Relaxed structures from a DFT study of an adlayer of atomic B on Ir(111)

They can include metastable forms and reference structures, such as a clean host or a free molecule. Learned potentials proposed many of the starting structures, and made any amorphous part.

A slab (B8Ir96), relaxed in rev-vdW-DF2 with the first 64 atoms held:
104
Lattice="10.9144 0 0 -5.4572 9.4522 0 0 0 27.5" pbc="T T F"
Ir 1.364 0.788 6
Ir 4.093 0.788 6
Ir 6.822 0.788 6
Ir 9.55 0.788 6
Ir 0 3.151 6
Ir 2.729 3.151 6
Ir 5.457 3.151 6
Ir 8.186 3.151 6
Ir -1.364 5.514 6
Ir 1.364 5.514 6
Ir 4.093 5.514 6
Ir 6.822 5.514 6
Ir -2.729 7.877 6
Ir 0 7.877 6
Ir 2.729 7.877 6
Ir 5.457 7.877 6
Ir 0 0 8.228
Ir 2.729 0 8.228
Ir 5.457 0 8.228
Ir 8.186 0 8.228
Ir -1.364 2.363 8.228
Ir 1.364 2.363 8.228
Ir 4.093 2.363 8.228
Ir 6.822 2.363 8.228
Ir -2.729 4.726 8.228
Ir 0 4.726 8.228
Ir 2.729 4.726 8.228
Ir 5.457 4.726 8.228
Ir -4.093 7.089 8.228
Ir -1.364 7.089 8.228
Ir 1.364 7.089 8.228
Ir 4.093 7.089 8.228
Ir 0 1.575 10.456
Ir 2.729 1.575 10.456
Ir 5.457 1.575 10.456
Ir 8.186 1.575 10.456
Ir -1.364 3.938 10.456
Ir 1.364 3.938 10.456
Ir 4.093 3.938 10.456
Ir 6.822 3.938 10.456
Ir -2.729 6.301 10.456
Ir 0 6.301 10.456
Ir 2.729 6.301 10.456
Ir 5.457 6.301 10.456
Ir -4.093 8.665 10.456
Ir -1.364 8.665 10.456
Ir 1.364 8.665 10.456
Ir 4.093 8.665 10.456
Ir 1.364 0.788 12.684
Ir 4.093 0.788 12.684
Ir 6.822 0.788 12.684
Ir 9.55 0.788 12.684
Ir 0 3.151 12.684
Ir 2.729 3.151 12.684
Ir 5.457 3.151 12.684
Ir 8.186 3.151 12.684
Ir -1.364 5.514 12.684
Ir 1.364 5.514 12.684
Ir 4.093 5.514 12.684
Ir 6.822 5.514 12.684
Ir -2.729 7.877 12.684
Ir 0 7.877 12.684
Ir 2.729 7.877 12.684
Ir 5.457 7.877 12.684
Ir -0.001 0.004 14.893
Ir 5.459 0 14.897
Ir 8.181 0.005 14.895
Ir 4.097 2.348 14.899
Ir 1.362 2.352 14.885
Ir 6.83 2.365 14.902
Ir 9.546 2.355 14.895
Ir -2.729 4.731 14.874
Ir -0.008 4.741 14.9
Ir 2.732 4.731 14.892
Ir 5.468 4.735 14.888
Ir -4.094 7.092 14.88
Ir -1.354 7.099 14.933
Ir 1.372 7.094 14.866
Ir 4.095 7.114 14.917
Ir -2.728 9.451 14.886
Ir 8.203 1.634 17.149
Ir 1.415 3.949 17.078
Ir 4.106 3.955 17.081
Ir -2.752 6.341 17.147
Ir 2.726 6.269 17.069
Ir 5.451 6.287 17.065
Ir 0.009 1.639 17.156
Ir 2.749 1.673 17.165
Ir 5.455 1.665 17.177
Ir -1.292 3.886 17.156
Ir 6.778 3.949 17.201
Ir 0.042 6.268 17.215
Ir -4.083 8.609 17.156
Ir 1.369 8.578 17.169
Ir -1.352 8.636 17.263
Ir 4.108 8.592 17.271
B 5.383 0.049 18.543
B 8.272 0.034 18.524
B 10.841 0.035 18.544
B 2.829 0.074 18.534
B 8.163 4.693 18.475
B -1.306 5.536 18.52
B 1.37 0.788 18.724
B 6.831 0.794 18.708

A slab (B10Ir96), relaxed in rev-vdW-DF2 with the first 64 atoms held:
106
Lattice="10.9144 0 0 -5.4572 9.4522 0 0 0 27.5" pbc="T T F"
Ir 1.364 0.788 6
Ir 4.093 0.788 6
Ir 6.822 0.788 6
Ir 9.55 0.788 6
Ir 0 3.151 6
Ir 2.729 3.151 6
Ir 5.457 3.151 6
Ir 8.186 3.151 6
Ir -1.364 5.514 6
Ir 1.364 5.514 6
Ir 4.093 5.514 6
Ir 6.822 5.514 6
Ir -2.729 7.877 6
Ir 0 7.877 6
Ir 2.729 7.877 6
Ir 5.457 7.877 6
Ir 0 0 8.228
Ir 2.729 0 8.228
Ir 5.457 0 8.228
Ir 8.186 0 8.228
Ir -1.364 2.363 8.228
Ir 1.364 2.363 8.228
Ir 4.093 2.363 8.228
Ir 6.822 2.363 8.228
Ir -2.729 4.726 8.228
Ir 0 4.726 8.228
Ir 2.729 4.726 8.228
Ir 5.457 4.726 8.228
Ir -4.093 7.089 8.228
Ir -1.364 7.089 8.228
Ir 1.364 7.089 8.228
Ir 4.093 7.089 8.228
Ir 0 1.575 10.456
Ir 2.729 1.575 10.456
Ir 5.457 1.575 10.456
Ir 8.186 1.575 10.456
Ir -1.364 3.938 10.456
Ir 1.364 3.938 10.456
Ir 4.093 3.938 10.456
Ir 6.822 3.938 10.456
Ir -2.729 6.301 10.456
Ir 0 6.301 10.456
Ir 2.729 6.301 10.456
Ir 5.457 6.301 10.456
Ir -4.093 8.665 10.456
Ir -1.364 8.665 10.456
Ir 1.364 8.665 10.456
Ir 4.093 8.665 10.456
Ir 1.364 0.788 12.684
Ir 4.093 0.788 12.684
Ir 6.822 0.788 12.684
Ir 9.55 0.788 12.684
Ir 0 3.151 12.684
Ir 2.729 3.151 12.684
Ir 5.457 3.151 12.684
Ir 8.186 3.151 12.684
Ir -1.364 5.514 12.684
Ir 1.364 5.514 12.684
Ir 4.093 5.514 12.684
Ir 6.822 5.514 12.684
Ir -2.729 7.877 12.684
Ir 0 7.877 12.684
Ir 2.729 7.877 12.684
Ir 5.457 7.877 12.684
Ir 2.729 0.002 14.893
Ir 5.463 0.004 14.883
Ir 8.178 0.013 14.917
Ir 9.544 2.347 14.889
Ir 1.373 2.355 14.879
Ir 4.102 2.356 14.885
Ir 6.812 2.387 14.908
Ir 0.007 4.719 14.881
Ir 2.726 4.742 14.916
Ir 5.464 4.734 14.887
Ir 8.183 4.728 14.89
Ir -4.08 7.101 14.91
Ir -1.357 7.076 14.883
Ir 1.35 7.091 14.878
Ir 4.091 7.08 14.889
Ir -5.45 9.45 14.883
Ir 0.04 1.615 17.137
Ir -1.345 3.9 17.144
Ir 5.49 6.345 17.142
Ir -1.343 8.619 17.141
Ir 2.748 1.635 17.163
Ir 5.504 1.619 17.153
Ir 8.208 1.582 17.194
Ir 1.404 3.895 17.176
Ir 4.059 3.908 17.156
Ir -2.708 6.337 17.151
Ir 0.059 6.34 17.156
Ir 2.752 6.332 17.2
Ir 1.414 8.615 17.18
Ir 4.058 8.637 17.157
Ir 6.832 3.9 17.325
Ir -4.089 8.631 17.313
B 5.639 0.016 18.499
B 10.886 0.009 18.542
B 0.184 4.735 18.507
B 5.429 4.738 18.541
B 2.693 0.033 18.557
B 9.48 0.854 18.559
B 8.157 4.759 18.566
B 4.018 5.574 18.557
B 4.159 0.746 18.707
B -1.291 5.475 18.708

A slab (B10Ir96), relaxed in rev-vdW-DF2 with the first 64 atoms held:
106
Lattice="10.9144 0 0 -5.4572 9.4522 0 0 0 27.5" pbc="T T F"
Ir 1.364 0.788 6
Ir 4.093 0.788 6
Ir 6.822 0.788 6
Ir 9.55 0.788 6
Ir 0 3.151 6
Ir 2.729 3.151 6
Ir 5.457 3.151 6
Ir 8.186 3.151 6
Ir -1.364 5.514 6
Ir 1.364 5.514 6
Ir 4.093 5.514 6
Ir 6.822 5.514 6
Ir -2.729 7.877 6
Ir 0 7.877 6
Ir 2.729 7.877 6
Ir 5.457 7.877 6
Ir 0 0 8.228
Ir 2.729 0 8.228
Ir 5.457 0 8.228
Ir 8.186 0 8.228
Ir -1.364 2.363 8.228
Ir 1.364 2.363 8.228
Ir 4.093 2.363 8.228
Ir 6.822 2.363 8.228
Ir -2.729 4.726 8.228
Ir 0 4.726 8.228
Ir 2.729 4.726 8.228
Ir 5.457 4.726 8.228
Ir -4.093 7.089 8.228
Ir -1.364 7.089 8.228
Ir 1.364 7.089 8.228
Ir 4.093 7.089 8.228
Ir 0 1.575 10.456
Ir 2.729 1.575 10.456
Ir 5.457 1.575 10.456
Ir 8.186 1.575 10.456
Ir -1.364 3.938 10.456
Ir 1.364 3.938 10.456
Ir 4.093 3.938 10.456
Ir 6.822 3.938 10.456
Ir -2.729 6.301 10.456
Ir 0 6.301 10.456
Ir 2.729 6.301 10.456
Ir 5.457 6.301 10.456
Ir -4.093 8.665 10.456
Ir -1.364 8.665 10.456
Ir 1.364 8.665 10.456
Ir 4.093 8.665 10.456
Ir 1.364 0.788 12.684
Ir 4.093 0.788 12.684
Ir 6.822 0.788 12.684
Ir 9.55 0.788 12.684
Ir 0 3.151 12.684
Ir 2.729 3.151 12.684
Ir 5.457 3.151 12.684
Ir 8.186 3.151 12.684
Ir -1.364 5.514 12.684
Ir 1.364 5.514 12.684
Ir 4.093 5.514 12.684
Ir 6.822 5.514 12.684
Ir -2.729 7.877 12.684
Ir 0 7.877 12.684
Ir 2.729 7.877 12.684
Ir 5.457 7.877 12.684
Ir 0.004 0.009 14.89
Ir 2.733 0.012 14.887
Ir 5.463 0.008 14.893
Ir 8.186 0.001 14.886
Ir -1.358 2.353 14.875
Ir 1.37 2.376 14.919
Ir 4.091 2.364 14.881
Ir 6.827 2.357 14.9
Ir -2.728 4.727 14.88
Ir 0.007 4.733 14.888
Ir 2.725 4.729 14.893
Ir 5.461 4.738 14.894
Ir -4.086 7.11 14.913
Ir -1.363 7.085 14.882
Ir 1.36 7.095 14.923
Ir 4.104 7.075 14.88
Ir 2.737 1.629 17.145
Ir 8.184 1.627 17.146
Ir -1.373 3.899 17.142
Ir 5.478 6.313 17.052
Ir 2.76 6.361 17.126
Ir 0.017 1.625 17.15
Ir 5.479 1.658 17.175
Ir 4.167 3.928 17.152
Ir 6.784 3.928 17.184
Ir 0.004 6.346 17.153
Ir -2.733 6.351 17.158
Ir -1.352 8.641 17.152
Ir 4.111 8.61 17.165
Ir 1.368 3.918 17.269
Ir -4.082 8.625 17.278
Ir 1.374 8.624 17.276
B 2.858 4.805 18.377
B 8.016 4.749 18.519
B 0.058 4.758 18.543
B 0.095 0.042 18.558
B 8.109 0.048 18.552
B 2.65 0.067 18.556
B 5.561 0.06 18.556
B 4.107 0.773 18.748
B 9.559 0.771 18.734
B -1.413 5.467 18.712

A slab (B10Ir96), relaxed in rev-vdW-DF2 with the first 64 atoms held:
106
Lattice="10.9144 0 0 -5.4572 9.4522 0 0 0 27.5" pbc="T T F"
Ir 1.364 0.788 6
Ir 4.093 0.788 6
Ir 6.822 0.788 6
Ir 9.55 0.788 6
Ir 0 3.151 6
Ir 2.729 3.151 6
Ir 5.457 3.151 6
Ir 8.186 3.151 6
Ir -1.364 5.514 6
Ir 1.364 5.514 6
Ir 4.093 5.514 6
Ir 6.822 5.514 6
Ir -2.729 7.877 6
Ir 0 7.877 6
Ir 2.729 7.877 6
Ir 5.457 7.877 6
Ir 0 0 8.228
Ir 2.729 0 8.228
Ir 5.457 0 8.228
Ir 8.186 0 8.228
Ir -1.364 2.363 8.228
Ir 1.364 2.363 8.228
Ir 4.093 2.363 8.228
Ir 6.822 2.363 8.228
Ir -2.729 4.726 8.228
Ir 0 4.726 8.228
Ir 2.729 4.726 8.228
Ir 5.457 4.726 8.228
Ir -4.093 7.089 8.228
Ir -1.364 7.089 8.228
Ir 1.364 7.089 8.228
Ir 4.093 7.089 8.228
Ir 0 1.575 10.456
Ir 2.729 1.575 10.456
Ir 5.457 1.575 10.456
Ir 8.186 1.575 10.456
Ir -1.364 3.938 10.456
Ir 1.364 3.938 10.456
Ir 4.093 3.938 10.456
Ir 6.822 3.938 10.456
Ir -2.729 6.301 10.456
Ir 0 6.301 10.456
Ir 2.729 6.301 10.456
Ir 5.457 6.301 10.456
Ir -4.093 8.665 10.456
Ir -1.364 8.665 10.456
Ir 1.364 8.665 10.456
Ir 4.093 8.665 10.456
Ir 1.364 0.788 12.684
Ir 4.093 0.788 12.684
Ir 6.822 0.788 12.684
Ir 9.55 0.788 12.684
Ir 0 3.151 12.684
Ir 2.729 3.151 12.684
Ir 5.457 3.151 12.684
Ir 8.186 3.151 12.684
Ir -1.364 5.514 12.684
Ir 1.364 5.514 12.684
Ir 4.093 5.514 12.684
Ir 6.822 5.514 12.684
Ir -2.729 7.877 12.684
Ir 0 7.877 12.684
Ir 2.729 7.877 12.684
Ir 5.457 7.877 12.684
Ir 0.01 0.008 14.879
Ir 2.72 0.005 14.876
Ir 5.458 0.017 14.9
Ir 8.189 0.019 14.9
Ir 1.367 2.372 14.89
Ir 4.107 2.355 14.892
Ir 6.825 2.395 14.877
Ir 9.545 2.354 14.895
Ir -2.732 4.73 14.898
Ir 0.002 4.723 14.887
Ir 2.73 4.722 14.889
Ir 5.463 4.729 14.895
Ir -4.088 7.108 14.93
Ir -1.368 7.08 14.873
Ir 1.365 7.082 14.895
Ir 4.104 7.081 14.877
Ir 0.022 1.601 17.137
Ir 2.735 1.597 17.135
Ir -1.354 3.896 17.149
Ir 5.477 6.351 17.145
Ir -1.301 8.625 17.148
Ir 1.374 8.636 17.079
Ir 5.509 1.537 17.196
Ir 8.168 1.548 17.207
Ir 4.109 3.888 17.157
Ir -2.723 6.348 17.153
Ir 0.027 6.365 17.161
Ir 2.73 6.371 17.155
Ir 4.053 8.63 17.152
Ir 1.377 3.884 17.255
Ir 6.835 3.858 17.269
Ir -4.078 8.639 17.359
B 0.103 4.769 18.542
B 2.651 4.767 18.537
B 5.559 4.769 18.537
B 8.106 4.762 18.545
B 10.87 0 18.556
B 4.211 0.837 18.555
B 9.458 0.836 18.559
B -2.655 9.448 18.558
B -1.352 5.485 18.735
B 4.102 5.493 18.726

A slab (B10Ir96), relaxed in rev-vdW-DF2 with the first 64 atoms held:
106
Lattice="10.9144 0 0 -5.4572 9.4522 0 0 0 27.5" pbc="T T F"
Ir 1.364 0.788 6
Ir 4.093 0.788 6
Ir 6.822 0.788 6
Ir 9.55 0.788 6
Ir 0 3.151 6
Ir 2.729 3.151 6
Ir 5.457 3.151 6
Ir 8.186 3.151 6
Ir -1.364 5.514 6
Ir 1.364 5.514 6
Ir 4.093 5.514 6
Ir 6.822 5.514 6
Ir -2.729 7.877 6
Ir 0 7.877 6
Ir 2.729 7.877 6
Ir 5.457 7.877 6
Ir 0 0 8.228
Ir 2.729 0 8.228
Ir 5.457 0 8.228
Ir 8.186 0 8.228
Ir -1.364 2.363 8.228
Ir 1.364 2.363 8.228
Ir 4.093 2.363 8.228
Ir 6.822 2.363 8.228
Ir -2.729 4.726 8.228
Ir 0 4.726 8.228
Ir 2.729 4.726 8.228
Ir 5.457 4.726 8.228
Ir -4.093 7.089 8.228
Ir -1.364 7.089 8.228
Ir 1.364 7.089 8.228
Ir 4.093 7.089 8.228
Ir 0 1.575 10.456
Ir 2.729 1.575 10.456
Ir 5.457 1.575 10.456
Ir 8.186 1.575 10.456
Ir -1.364 3.938 10.456
Ir 1.364 3.938 10.456
Ir 4.093 3.938 10.456
Ir 6.822 3.938 10.456
Ir -2.729 6.301 10.456
Ir 0 6.301 10.456
Ir 2.729 6.301 10.456
Ir 5.457 6.301 10.456
Ir -4.093 8.665 10.456
Ir -1.364 8.665 10.456
Ir 1.364 8.665 10.456
Ir 4.093 8.665 10.456
Ir 1.364 0.788 12.684
Ir 4.093 0.788 12.684
Ir 6.822 0.788 12.684
Ir 9.55 0.788 12.684
Ir 0 3.151 12.684
Ir 2.729 3.151 12.684
Ir 5.457 3.151 12.684
Ir 8.186 3.151 12.684
Ir -1.364 5.514 12.684
Ir 1.364 5.514 12.684
Ir 4.093 5.514 12.684
Ir 6.822 5.514 12.684
Ir -2.729 7.877 12.684
Ir 0 7.877 12.684
Ir 2.729 7.877 12.684
Ir 5.457 7.877 12.684
Ir 2.729 0.001 14.882
Ir 5.461 0.001 14.883
Ir 1.359 2.367 14.887
Ir 4.094 2.364 14.887
Ir 6.816 2.378 14.926
Ir 9.548 2.352 14.876
Ir 0.007 4.723 14.876
Ir 2.746 4.723 14.915
Ir 5.459 4.728 14.914
Ir 8.185 4.725 14.885
Ir -4.081 7.084 14.9
Ir -1.362 7.084 14.904
Ir 1.369 7.085 14.913
Ir 4.091 7.079 14.885
Ir -5.448 9.437 14.89
Ir 2.717 9.444 14.893
Ir -0.033 1.55 17.059
Ir 2.643 1.597 17.135
Ir 8.229 1.563 17.073
Ir 2.703 6.301 17.145
Ir 5.47 6.335 17.138
Ir -1.362 8.604 17.148
Ir 5.529 1.581 17.161
Ir -1.347 3.851 17.161
Ir 1.392 3.921 17.164
Ir -2.733 6.325 17.162
Ir 0.026 6.334 17.169
Ir -4.119 8.653 17.182
Ir 1.4 8.65 17.194
Ir 4.088 8.725 17.174
Ir 4.058 3.92 17.271
Ir 6.828 3.901 17.298
B 4.054 2.345 18.536
B 0.168 4.717 18.513
B -2.838 9.374 18.525
B 0.118 9.359 18.534
B 8.142 4.737 18.561
B 3.962 7.259 18.561
B 5.509 4.683 18.651
B -1.309 5.466 18.7
B 4.106 0.689 18.927
B 4.63 5.921 19.133

A slab (B12Ir96), relaxed in rev-vdW-DF2 with the first 64 atoms held:
108
Lattice="10.9144 0 0 -5.4572 9.4522 0 0 0 27.5" pbc="T T F"
Ir 1.364 0.788 6
Ir 4.093 0.788 6
Ir 6.822 0.788 6
Ir 9.55 0.788 6
Ir 0 3.151 6
Ir 2.729 3.151 6
Ir 5.457 3.151 6
Ir 8.186 3.151 6
Ir -1.364 5.514 6
Ir 1.364 5.514 6
Ir 4.093 5.514 6
Ir 6.822 5.514 6
Ir -2.729 7.877 6
Ir 0 7.877 6
Ir 2.729 7.877 6
Ir 5.457 7.877 6
Ir 0 0 8.228
Ir 2.729 0 8.228
Ir 5.457 0 8.228
Ir 8.186 0 8.228
Ir -1.364 2.363 8.228
Ir 1.364 2.363 8.228
Ir 4.093 2.363 8.228
Ir 6.822 2.363 8.228
Ir -2.729 4.726 8.228
Ir 0 4.726 8.228
Ir 2.729 4.726 8.228
Ir 5.457 4.726 8.228
Ir -4.093 7.089 8.228
Ir -1.364 7.089 8.228
Ir 1.364 7.089 8.228
Ir 4.093 7.089 8.228
Ir 0 1.575 10.456
Ir 2.729 1.575 10.456
Ir 5.457 1.575 10.456
Ir 8.186 1.575 10.456
Ir -1.364 3.938 10.456
Ir 1.364 3.938 10.456
Ir 4.093 3.938 10.456
Ir 6.822 3.938 10.456
Ir -2.729 6.301 10.456
Ir 0 6.301 10.456
Ir 2.729 6.301 10.456
Ir 5.457 6.301 10.456
Ir -4.093 8.665 10.456
Ir -1.364 8.665 10.456
Ir 1.364 8.665 10.456
Ir 4.093 8.665 10.456
Ir 1.364 0.788 12.684
Ir 4.093 0.788 12.684
Ir 6.822 0.788 12.684
Ir 9.55 0.788 12.684
Ir 0 3.151 12.684
Ir 2.729 3.151 12.684
Ir 5.457 3.151 12.684
Ir 8.186 3.151 12.684
Ir -1.364 5.514 12.684
Ir 1.364 5.514 12.684
Ir 4.093 5.514 12.684
Ir 6.822 5.514 12.684
Ir -2.729 7.877 12.684
Ir 0 7.877 12.684
Ir 2.729 7.877 12.684
Ir 5.457 7.877 12.684
Ir 0.004 0.01 14.887
Ir 2.728 0.01 14.888
Ir 5.461 0.01 14.887
Ir 8.185 0.01 14.888
Ir -1.361 2.36 14.871
Ir 1.367 2.378 14.921
Ir 4.096 2.36 14.871
Ir 6.824 2.378 14.921
Ir -2.729 4.736 14.888
Ir 0.004 4.736 14.887
Ir 2.728 4.736 14.888
Ir 5.461 4.736 14.887
Ir -4.09 7.104 14.921
Ir -1.361 7.086 14.871
Ir 1.367 7.104 14.921
Ir 4.096 7.086 14.871
Ir 0.02 1.619 17.148
Ir 5.477 1.619 17.148
Ir -2.714 6.345 17.15
Ir 0.02 6.345 17.148
Ir 5.477 6.345 17.148
Ir 2.743 1.619 17.15
Ir 8.2 1.62 17.151
Ir -1.352 3.904 17.154
Ir 4.105 3.904 17.154
Ir 2.743 6.346 17.15
Ir -1.352 8.63 17.153
Ir 4.105 8.63 17.154
Ir 1.377 3.902 17.274
Ir 6.835 3.902 17.276
Ir -4.08 8.628 17.275
Ir 1.377 8.628 17.275
B 0.102 0.048 18.562
B 2.649 0.045 18.566
B 5.559 0.048 18.561
B 8.106 0.045 18.566
B 0.103 4.774 18.562
B 2.648 4.772 18.566
B 5.558 4.774 18.562
B 8.107 4.772 18.566
B 4.103 0.751 18.757
B 9.56 0.751 18.757
B -1.353 5.475 18.759
B 4.103 5.475 18.759

A slab (B12Ir96), relaxed in rev-vdW-DF2 with the first 64 atoms held:
108
Lattice="10.9144 0 0 -5.4572 9.4522 0 0 0 27.5" pbc="T T F"
Ir 1.364 0.788 6
Ir 4.093 0.788 6
Ir 6.822 0.788 6
Ir 9.55 0.788 6
Ir 0 3.151 6
Ir 2.729 3.151 6
Ir 5.457 3.151 6
Ir 8.186 3.151 6
Ir -1.364 5.514 6
Ir 1.364 5.514 6
Ir 4.093 5.514 6
Ir 6.822 5.514 6
Ir -2.729 7.877 6
Ir 0 7.877 6
Ir 2.729 7.877 6
Ir 5.457 7.877 6
Ir 0 0 8.228
Ir 2.729 0 8.228
Ir 5.457 0 8.228
Ir 8.186 0 8.228
Ir -1.364 2.363 8.228
Ir 1.364 2.363 8.228
Ir 4.093 2.363 8.228
Ir 6.822 2.363 8.228
Ir -2.729 4.726 8.228
Ir 0 4.726 8.228
Ir 2.729 4.726 8.228
Ir 5.457 4.726 8.228
Ir -4.093 7.089 8.228
Ir -1.364 7.089 8.228
Ir 1.364 7.089 8.228
Ir 4.093 7.089 8.228
Ir 0 1.575 10.456
Ir 2.729 1.575 10.456
Ir 5.457 1.575 10.456
Ir 8.186 1.575 10.456
Ir -1.364 3.938 10.456
Ir 1.364 3.938 10.456
Ir 4.093 3.938 10.456
Ir 6.822 3.938 10.456
Ir -2.729 6.301 10.456
Ir 0 6.301 10.456
Ir 2.729 6.301 10.456
Ir 5.457 6.301 10.456
Ir -4.093 8.665 10.456
Ir -1.364 8.665 10.456
Ir 1.364 8.665 10.456
Ir 4.093 8.665 10.456
Ir 1.364 0.788 12.684
Ir 4.093 0.788 12.684
Ir 6.822 0.788 12.684
Ir 9.55 0.788 12.684
Ir 0 3.151 12.684
Ir 2.729 3.151 12.684
Ir 5.457 3.151 12.684
Ir 8.186 3.151 12.684
Ir -1.364 5.514 12.684
Ir 1.364 5.514 12.684
Ir 4.093 5.514 12.684
Ir 6.822 5.514 12.684
Ir -2.729 7.877 12.684
Ir 0 7.877 12.684
Ir 2.729 7.877 12.684
Ir 5.457 7.877 12.684
Ir 0.004 0.01 14.89
Ir 2.731 0.01 14.892
Ir 5.464 0.002 14.892
Ir 8.186 0.002 14.891
Ir 4.096 2.349 14.863
Ir 9.554 2.35 14.867
Ir 1.368 2.383 14.924
Ir 6.824 2.358 14.892
Ir -2.727 4.739 14.903
Ir 0.01 4.73 14.894
Ir 2.725 4.727 14.895
Ir 5.464 4.739 14.903
Ir -4.089 7.113 14.894
Ir -1.355 7.086 14.88
Ir 4.093 7.085 14.876
Ir 1.371 7.088 14.95
Ir 0.023 1.649 17.145
Ir -1.386 3.913 17.112
Ir 4.133 3.91 17.113
Ir -2.728 6.32 17.133
Ir -0.008 6.346 17.15
Ir 5.489 6.317 17.127
Ir 2.734 1.649 17.151
Ir 5.488 1.661 17.154
Ir 8.185 1.659 17.158
Ir 6.831 3.945 17.223
Ir 2.77 6.342 17.151
Ir -1.353 8.63 17.154
Ir 4.11 8.627 17.154
Ir -4.077 8.628 17.259
Ir 1.38 8.626 17.277
Ir 1.374 3.952 17.38
B 0.105 0.067 18.535
B 2.648 0.063 18.544
B 5.556 0.066 18.542
B 8.112 0.061 18.547
B -0.08 4.774 18.558
B 2.825 4.767 18.56
B 4.104 0.781 18.733
B 9.562 0.784 18.729
B -1.639 5.244 18.817
B 4.38 5.257 18.807
B 6.018 5.225 18.969
B 7.64 5.213 18.974

A slab (B12Ir96), relaxed in rev-vdW-DF2 with the first 64 atoms held:
108
Lattice="10.9144 0 0 -5.4572 9.4522 0 0 0 27.5" pbc="T T F"
Ir 1.364 0.788 6
Ir 4.093 0.788 6
Ir 6.822 0.788 6
Ir 9.55 0.788 6
Ir 0 3.151 6
Ir 2.729 3.151 6
Ir 5.457 3.151 6
Ir 8.186 3.151 6
Ir -1.364 5.514 6
Ir 1.364 5.514 6
Ir 4.093 5.514 6
Ir 6.822 5.514 6
Ir -2.729 7.877 6
Ir 0 7.877 6
Ir 2.729 7.877 6
Ir 5.457 7.877 6
Ir 0 0 8.228
Ir 2.729 0 8.228
Ir 5.457 0 8.228
Ir 8.186 0 8.228
Ir -1.364 2.363 8.228
Ir 1.364 2.363 8.228
Ir 4.093 2.363 8.228
Ir 6.822 2.363 8.228
Ir -2.729 4.726 8.228
Ir 0 4.726 8.228
Ir 2.729 4.726 8.228
Ir 5.457 4.726 8.228
Ir -4.093 7.089 8.228
Ir -1.364 7.089 8.228
Ir 1.364 7.089 8.228
Ir 4.093 7.089 8.228
Ir 0 1.575 10.456
Ir 2.729 1.575 10.456
Ir 5.457 1.575 10.456
Ir 8.186 1.575 10.456
Ir -1.364 3.938 10.456
Ir 1.364 3.938 10.456
Ir 4.093 3.938 10.456
Ir 6.822 3.938 10.456
Ir -2.729 6.301 10.456
Ir 0 6.301 10.456
Ir 2.729 6.301 10.456
Ir 5.457 6.301 10.456
Ir -4.093 8.665 10.456
Ir -1.364 8.665 10.456
Ir 1.364 8.665 10.456
Ir 4.093 8.665 10.456
Ir 1.364 0.788 12.684
Ir 4.093 0.788 12.684
Ir 6.822 0.788 12.684
Ir 9.55 0.788 12.684
Ir 0 3.151 12.684
Ir 2.729 3.151 12.684
Ir 5.457 3.151 12.684
Ir 8.186 3.151 12.684
Ir -1.364 5.514 12.684
Ir 1.364 5.514 12.684
Ir 4.093 5.514 12.684
Ir 6.822 5.514 12.684
Ir -2.729 7.877 12.684
Ir 0 7.877 12.684
Ir 2.729 7.877 12.684
Ir 5.457 7.877 12.684
Ir 0.003 0.013 14.906
Ir 2.732 0.014 14.908
Ir 6.826 2.342 14.915
Ir 9.549 2.349 14.869
Ir 1.368 2.391 14.899
Ir 4.1 2.351 14.867
Ir -2.73 4.732 14.907
Ir 0.007 4.731 14.897
Ir 2.726 4.729 14.899
Ir 5.466 4.732 14.911
Ir -4.09 7.092 14.863
Ir -1.354 7.076 14.869
Ir 4.088 7.075 14.864
Ir 0.009 9.448 14.9
Ir 2.723 9.446 14.898
Ir 1.369 7.095 14.955
Ir 0.027 1.617 17.128
Ir 2.723 1.62 17.131
Ir 5.462 1.664 17.149
Ir 8.203 1.662 17.149
Ir -1.384 3.913 17.108
Ir 4.132 3.915 17.106
Ir -2.742 6.366 17.132
Ir -0.009 6.375 17.149
Ir 5.494 6.361 17.133
Ir -1.39 8.642 17.113
Ir 4.14 8.638 17.111
Ir 6.831 3.953 17.234
Ir 2.759 6.373 17.151
Ir -4.084 8.674 17.199
Ir 1.375 3.95 17.356
Ir 1.377 8.678 17.369
B 5.387 0.07 18.538
B 8.282 0.065 18.537
B -0.076 4.788 18.532
B 2.821 4.785 18.537
B 3.83 0.54 18.806
B 9.841 0.535 18.803
B -1.636 5.278 18.787
B 4.379 5.279 18.79
B 0.565 0.488 18.946
B 2.193 0.485 18.948
B 6.017 5.242 18.962
B 7.641 5.238 18.959
